Relaxed structures: P-3m1 Ge2Sb2Te5(0001) on P43212 ZnP2(001)

5 cells of Ge2Sb2Te5(0001) on 3 of ZnP2(001), with [1-100] along [110]; the film is strained by +0.7% and −3.1% in the plane and +1.4% along its normal. The learned potential PET-MAD placed the film on the substrate, for up to three pairs of terminations. DFT then relaxed up to 6 Å on each side of the interface, with the rest of the substrate held and the rest of the film rigid, and the same atoms of each slab alone.

The interface (20 Ge, 48 P, 20 Sb, 50 Te and 24 Zn atoms), relaxed in r2SCAN+rVV10:
162
Lattice="5.0366 5.0366 0 -10.0732 5.0366 0 0 0 64.8" pbc="T T F"
P -1.406 1.012 6.886
P -6.443 6.048 6.886
P -1.406 6.048 6.886
Zn -8.041 4.403 7.293
Zn -3.005 4.403 7.293
Zn 2.032 4.403 7.293
P -2.405 2.392 8.235
P -7.441 7.429 8.235
P -2.405 7.429 8.235
P 0.034 0.035 8.28
P -5.003 5.072 8.28
P 0.034 5.072 8.28
P 0.971 1.59 9.479
P -4.066 6.626 9.479
P 0.971 6.626 9.479
Zn -5.735 3.268 9.625
Zn -0.698 3.268 9.625
Zn -5.735 8.305 9.625
Zn -8.33 5.718 11.478
Zn -3.293 5.718 11.478
Zn 1.743 5.718 11.478
P -6.642 4.037 11.632
P -1.606 4.037 11.632
P 3.431 4.037 11.632
P -5.078 4.94 12.826
P -0.042 4.94 12.826
P -5.078 9.977 12.826
P -2.477 2.422 12.861
P -7.513 7.459 12.861
P -2.477 7.459 12.861
P -0.913 1.519 14.055
P -5.949 6.556 14.055
P -0.913 6.556 14.055
Zn -4.262 3.2 14.209
Zn 0.775 3.2 14.209
Zn -4.262 8.236 14.209
Zn -6.873 5.811 16.07
Zn -1.837 5.811 16.07
Zn 3.2 5.811 16.07
P -3.518 4.124 16.224
P 1.519 4.124 16.224
P -3.518 9.161 16.224
P -2.615 2.56 17.418
P 2.422 2.56 17.418
P -2.615 7.597 17.418
P -5.133 4.995 17.452
P -0.096 4.995 17.452
P 4.94 4.995 17.452
P -6.027 8.458 18.646
P -6.035 3.429 18.657
P -1 3.428 18.652
Zn 0.682 1.742 18.796
Zn -4.347 6.771 18.81
Zn 0.68 6.783 18.789
Zn 3.278 4.344 20.638
Zn -6.791 4.331 20.686
Zn -1.771 4.341 20.659
P -8.483 6.015 20.802
P -3.464 6.017 20.845
P 1.6 6.014 20.781
P 0.015 0.078 21.993
P -2.593 2.599 22.037
P 2.423 2.626 22.023
P 0.05 5.075 21.973
P -5.006 5.076 22.061
P -2.621 7.651 22.088
Zn -0.676 1.963 23.219
Zn -0.678 6.939 23.183
Zn -5.771 6.99 23.207
P -4.04 3.538 23.318
P 1.018 3.627 23.326
P -4.103 8.64 23.306
Te -0.643 1.92 26.029
Te -7.54 3.989 25.982
Te -3.621 5.11 26.003
Te 0.359 6.06 25.971
Te -6.593 7.951 25.971
Sb -5.31 3.335 27.723
Sb -1.307 4.379 27.73
Sb -8.269 6.296 27.732
Sb -4.281 7.349 27.72
Sb 2.738 5.324 27.807
Te -2.939 2.568 29.792
Te 1.024 3.597 29.79
Te -6.005 5.659 29.777
Te -1.95 6.634 29.78
Te -5.04 9.706 29.806
Ge -0.674 1.909 31.474
Ge -7.726 3.923 31.474
Ge -3.696 4.931 31.474
Ge 0.333 5.938 31.474
Ge -6.718 7.953 31.474
Te -5.368 3.246 33.214
Te -1.339 4.253 33.214
Te 2.691 5.261 33.214
Te -8.39 6.268 33.214
Te -4.361 7.275 33.214
Ge -3.031 2.575 34.956
Ge 0.998 3.582 34.956
Ge -6.053 5.597 34.956
Ge -2.024 6.604 34.956
Ge -5.046 9.626 34.956
Te -0.682 1.89 36.635
Te -7.733 3.905 36.635
Te -3.704 4.912 36.635
Te 0.325 5.92 36.635
Te -6.726 7.934 36.635
Sb -5.393 3.23 38.691
Sb -1.363 4.237 38.691
Sb 2.666 5.245 38.691
Sb -8.415 6.252 38.691
Sb -4.385 7.259 38.691
Te -3.051 2.541 40.414
Te 0.978 3.549 40.414
Te -6.073 5.563 40.414
Te -2.044 6.571 40.414
Te -5.066 9.593 40.414
Te -0.635 1.935 43.582
Te -7.687 3.95 43.582
Te -3.657 4.957 43.582
Te 0.372 5.964 43.582
Te -6.679 7.979 43.582
Sb -5.357 3.266 45.309
Sb -1.328 4.274 45.309
Sb 2.701 5.281 45.309
Sb -8.379 6.288 45.309
Sb -4.35 7.295 45.309
Te -3.006 2.587 47.365
Te 1.023 3.594 47.365
Te -6.028 5.609 47.365
Te -1.999 6.616 47.365
Te -5.021 9.638 47.365
Ge -0.674 1.909 49.047
Ge -7.726 3.923 49.047
Ge -3.696 4.931 49.047
Ge 0.333 5.938 49.047
Ge -6.718 7.953 49.047
Te -5.368 3.246 50.786
Te -1.339 4.253 50.786
Te 2.691 5.261 50.786
Te -8.39 6.268 50.786
Te -4.361 7.275 50.786
Ge -3.031 2.575 52.528
Ge 0.998 3.582 52.528
Ge -6.053 5.597 52.528
Ge -2.024 6.604 52.528
Ge -5.046 9.626 52.528
Te -0.702 1.871 54.2
Te -7.753 3.886 54.2
Te -3.724 4.893 54.2
Te 0.305 5.901 54.2
Te -6.746 7.915 54.2
Sb -5.43 3.191 56.239
Sb -1.4 4.198 56.239
Sb 2.629 5.205 56.239
Sb -8.452 6.213 56.239
Sb -4.422 7.22 56.239
Te -3.1 2.489 57.964
Te 0.929 3.496 57.964
Te -6.122 5.511 57.964
Te -2.093 6.518 57.964
Te -5.115 9.54 57.964

The strained slab of P-3m1 Ge2Sb2Te5(0001) alone (20 Ge, 20 Sb and 50 Te atoms), relaxed in r2SCAN+rVV10:
90
Lattice="5.0366 5.0366 0 -10.0732 5.0366 0 0 0 46.08" pbc="T T F"
Te -0.605 1.973 7.074
Te -7.657 3.987 7.072
Te -3.624 4.995 7.072
Te 0.4 6.004 7.071
Te -6.649 8.017 7.077
Sb -5.332 3.296 8.8
Sb -1.302 4.302 8.8
Sb 2.724 5.309 8.8
Sb -8.356 6.314 8.801
Sb -4.324 7.321 8.8
Te -3.005 2.598 10.842
Te 1.025 3.603 10.842
Te -6.027 5.619 10.841
Te -1.997 6.625 10.842
Te -5.021 9.647 10.841
Ge -0.696 1.892 12.52
Ge -7.748 3.906 12.52
Ge -3.718 4.914 12.52
Ge 0.311 5.921 12.52
Ge -6.74 7.936 12.52
Te -5.39 3.229 14.259
Te -1.361 4.236 14.259
Te 2.669 5.244 14.259
Te -8.412 6.251 14.259
Te -4.383 7.258 14.259
Ge -3.053 2.558 16.002
Ge 0.976 3.565 16.002
Ge -6.075 5.58 16.002
Ge -2.046 6.587 16.002
Ge -5.068 9.609 16.002
Te -0.704 1.873 17.681
Te -7.755 3.888 17.681
Te -3.726 4.895 17.681
Te 0.303 5.902 17.681
Te -6.748 7.917 17.681
Sb -5.415 3.213 19.737
Sb -1.385 4.22 19.737
Sb 2.644 5.228 19.737
Sb -8.437 6.235 19.737
Sb -4.407 7.242 19.737
Te -3.073 2.524 21.459
Te 0.956 3.532 21.459
Te -6.095 5.546 21.459
Te -2.066 6.554 21.459
Te -5.088 9.576 21.459
Te -0.657 1.918 24.628
Te -7.709 3.933 24.628
Te -3.679 4.94 24.628
Te 0.35 5.947 24.628
Te -6.701 7.962 24.628
Sb -5.379 3.249 26.354
Sb -1.35 4.256 26.354
Sb 2.679 5.264 26.354
Sb -8.401 6.271 26.354
Sb -4.372 7.279 26.354
Te -3.028 2.57 28.411
Te 1.001 3.577 28.411
Te -6.05 5.592 28.411
Te -2.021 6.599 28.411
Te -5.043 9.621 28.411
Ge -0.696 1.892 30.092
Ge -7.748 3.906 30.092
Ge -3.718 4.914 30.092
Ge 0.311 5.921 30.092
Ge -6.74 7.936 30.092
Te -5.39 3.229 31.832
Te -1.361 4.236 31.832
Te 2.669 5.244 31.832
Te -8.412 6.251 31.832
Te -4.383 7.258 31.832
Ge -3.053 2.558 33.574
Ge 0.976 3.565 33.574
Ge -6.075 5.58 33.574
Ge -2.046 6.587 33.574
Ge -5.068 9.609 33.574
Te -0.724 1.854 35.246
Te -3.746 4.876 35.246
Te 0.283 5.884 35.246
Te -6.768 7.898 35.246
Te -2.739 8.906 35.246
Sb -5.452 3.174 37.285
Sb -1.422 4.181 37.285
Sb 2.607 5.188 37.285
Sb -8.474 6.196 37.285
Sb -4.444 7.203 37.285
Te -3.122 2.472 39.009
Te 0.907 3.479 39.009
Te -6.144 5.494 39.009
Te -2.115 6.501 39.009
Te -5.137 9.523 39.009
